Relaxed surfaces of NiGe (Pnma)

Miller indices refer to the conventional cell with roughly a = 5.3 Å, b = 3.4 Å, c = 5.8 Å. A slab's termination, or an adsorbate's site, needn't be the most stable one. Unless it was free, the lattice is the bulk crystal's, which may come from another functional.

A (011) slab (16 Ge and 16 Ni atoms), relaxed in r2SCAN:
32
Lattice="5.3174 0 0 0 6.7508 0 0 0 24.8536" pbc="T T F"
Ge 3.608 0.647 7.061
Ge 4.369 4.023 7.061
Ni 5.276 2.017 7.974
Ni 2.7 5.392 7.974
Ni 2.74 2.669 8.176
Ni 5.236 6.044 8.176
Ge 1.646 0.671 8.872
Ge 1.013 4.047 8.872
Ge 4.266 2.456 10.007
Ge 3.71 5.832 10.007
Ni 0.046 0.493 10.803
Ni 2.612 3.868 10.803
Ni 2.67 1.041 11.086
Ni 5.306 4.416 11.086
Ge 1.028 2.45 11.936
Ge 1.63 5.825 11.936
Ge 4.289 0.789 12.918
Ge 3.687 4.164 12.918
Ni 2.648 2.198 13.768
Ni 0.011 5.573 13.768
Ni 5.271 2.746 14.051
Ni 2.705 6.121 14.051
Ge 1.051 0.783 14.846
Ge 1.607 4.158 14.846
Ge 3.672 2.567 15.982
Ge 4.304 5.943 15.982
Ni 2.577 0.57 16.677
Ni 0.082 3.945 16.677
Ni 0.042 1.222 16.879
Ni 2.617 4.597 16.879
Ge 1.71 2.591 17.793
Ge 0.949 5.967 17.793

A (001) slab (24 Ge and 24 Ni atoms), relaxed in r2SCAN:
48
Lattice="5.3174 0 0 0 6.8862 0 0 0 30.4044" pbc="T T F"
Ge 1.479 6.018 6.94
Ge 0.821 2.576 7.064
Ni 2.53 1.1 7.756
Ni 2.53 4.051 7.759
Ni 0.022 0.56 8.164
Ni 0.021 4.592 8.166
Ge 4.027 2.575 8.654
Ge 3.567 6.019 8.775
Ge 1.587 0.841 9.895
Ge 1.584 4.31 9.897
Ni 0.038 2.573 10.542
Ni 5.314 6.021 10.483
Ni 2.675 2.575 11.124
Ni 2.683 6.019 11.144
Ge 4.28 0.853 11.769
Ge 4.281 4.297 11.762
Ge 1.044 2.572 12.788
Ge 0.999 6.02 12.757
Ni 2.627 0.836 13.406
Ni 2.627 4.314 13.394
Ni 5.284 4.291 14.043
Ni 5.285 0.858 14.051
Ge 3.667 2.578 14.672
Ge 3.677 6.014 14.687
Ge 1.641 0.849 15.68
Ge 1.631 4.3 15.664
Ni 0.023 2.569 16.301
Ni 0.024 6.022 16.309
Ni 2.681 2.592 16.946
Ni 2.681 6 16.958
Ge 4.264 0.855 17.564
Ge 4.309 4.294 17.595
Ge 1.029 2.574 18.582
Ge 1.027 6.016 18.59
Ni 2.633 0.852 19.228
Ni 2.625 4.295 19.208
Ni 5.27 0.855 19.809
Ni 5.312 4.293 19.869
Ge 3.721 2.586 20.457
Ge 3.724 6.004 20.455
Ge 1.741 4.295 21.577
Ge 1.281 0.853 21.697
Ni 5.286 2.868 22.187
Ni 5.287 5.722 22.186
Ni 2.778 2.328 22.596
Ni 2.779 6.262 22.593
Ge 4.487 0.852 23.288
Ge 3.829 4.296 23.411

A (101) slab (12 Ge and 12 Ni atoms), relaxed in r2SCAN:
24
Lattice="3.4431 0 0 0 7.8736 0 0 0 24.9227" pbc="T T F"
Ge 0.861 6.983 7.053
Ge 0.861 2.404 7.591
Ni 2.582 0.736 7.801
Ni 0.861 4.742 7.96
Ni 2.582 3.077 9.228
Ge 2.582 5.413 9.381
Ni 0.861 7.075 9.404
Ge 2.582 0.771 10.084
Ge 0.861 2.862 10.874
Ge 0.861 6.047 11.605
Ni 0.861 0.508 11.728
Ni 2.582 4.397 11.708
Ni 0.861 2.786 13.215
Ni 2.582 6.674 13.195
Ge 2.582 1.135 13.318
Ge 2.582 4.32 14.049
Ge 0.861 6.411 14.838
Ni 2.582 0.107 15.519
Ge 0.861 1.77 15.542
Ni 0.861 4.105 15.695
Ni 2.582 2.44 16.962
Ni 0.861 6.446 17.121
Ge 2.582 4.778 17.332
Ge 2.582 0.199 17.87

A (111) slab (16 Ge and 16 Ni atoms), relaxed in r2SCAN:
32
Lattice="6.3348 0 0 1.8714 6.4862 0 0 0 24.0568" pbc="T T F"
Ni 1.993 5.545 7.549
Ge 6.083 6.021 7.708
Ge 5.878 2.66 8.043
Ge 2.115 3.367 8.053
Ni 4.322 4.4 8.163
Ni 3.671 1.754 8.403
Ge 1.783 0.313 8.463
Ni 5.823 0.626 9.34
Ni 6.78 4.495 9.521
Ge 4.489 4.827 10.395
Ni 2.663 3.277 10.546
Ge 4.06 1.421 10.691
Ge 6.711 2.451 10.751
Ni 1.778 0.591 10.916
Ge 1.833 5.528 11.103
Ni 5.888 5.869 11.912
Ni 4.911 3.24 12.145
Ge 2.63 3.582 12.954
Ni 0.814 2.032 13.14
Ge 2.216 0.172 13.306
Ge 4.867 1.202 13.366
Ni 1.8 5.832 13.511
Ge 6.309 4.282 13.662
Ni 4.019 4.614 14.536
Ni 3.103 1.997 14.717
Ge 0.809 2.31 15.594
Ni 5.256 0.869 15.654
Ni 6.476 4.709 15.894
Ge 2.348 5.742 16.004
Ge 4.92 6.449 16.014
Ge 4.715 3.088 16.349
Ni 2.47 3.564 16.508

A (210) slab (20 Ge and 20 Ni atoms), relaxed in r2SCAN:
40
Lattice="5.8068 0 0 0 8.7003 0 0 0 23.9498" pbc="T T F"
Ge 3.733 0.56 7.099
Ge 4.977 4.91 7.099
Ni 4.757 2.624 7.452
Ni 3.953 6.974 7.452
Ge 0.763 1.575 8.298
Ge 2.14 5.925 8.298
Ni 0.937 3.953 8.424
Ni 1.967 8.303 8.424
Ge 3.282 3.468 8.969
Ge 5.428 7.818 8.969
Ni 4.018 1.09 9.458
Ni 4.693 5.44 9.458
Ni 1.813 2.318 10.439
Ni 1.09 6.668 10.439
Ge 0.498 4.316 10.695
Ge 2.405 8.667 10.695
Ge 5.397 1.697 11.187
Ge 3.314 6.047 11.187
Ni 4.016 3.66 11.349
Ni 4.694 8.01 11.349
Ni 1.113 0.69 12.601
Ni 1.791 5.04 12.601
Ge 2.493 2.653 12.763
Ge 0.41 7.003 12.763
Ge 3.402 0.034 13.255
Ge 5.309 4.384 13.255
Ni 4.716 2.032 13.51
Ni 3.994 6.382 13.51
Ni 1.114 3.26 14.492
Ni 1.789 7.61 14.492
Ge 0.379 0.882 14.98
Ge 2.524 5.232 14.98
Ni 3.84 0.397 15.525
Ni 4.87 4.747 15.525
Ge 3.667 2.776 15.652
Ge 5.043 7.126 15.652
Ni 1.854 1.726 16.498
Ni 1.049 6.076 16.498
Ge 0.829 3.79 16.85
Ge 2.074 8.14 16.85
